Relaxed crystal structures

SmCuW2O8 (P-1), relaxed in r2SCAN:
{"group": "P-1", "cell": {"a": 7.164, "b": 7.343, "c": 7.465, "alpha": 115.18, "beta": 115.29, "gamma": 91.39}, "sites": [["Sm", "2i", 0.1775, 0.2827, 0.4528], ["Cu", "2i", 0.2258, 0.6869, -0.0324], ["W", "2i", 0.2714, 0.3006, 0.0327], ["W", "2i", 0.3526, 0.8965, 0.6998], ["O", "2i", 0.0565, 0.3118, 0.1004], ["O", "2i", 0.1446, 0.9909, 0.8019], ["O", "2i", 0.1771, 0.6393, 0.5521], ["O", "2i", 0.1918, 0.3638, 0.8074], ["O", "2i", 0.2851, 0.9864, 0.5033], ["O", "2i", 0.39, 0.1722, 0.263], ["O", "2i", 0.4672, 0.5352, 0.2639], ["O", "2i", 0.4832, 0.8269, 0.0138]]}
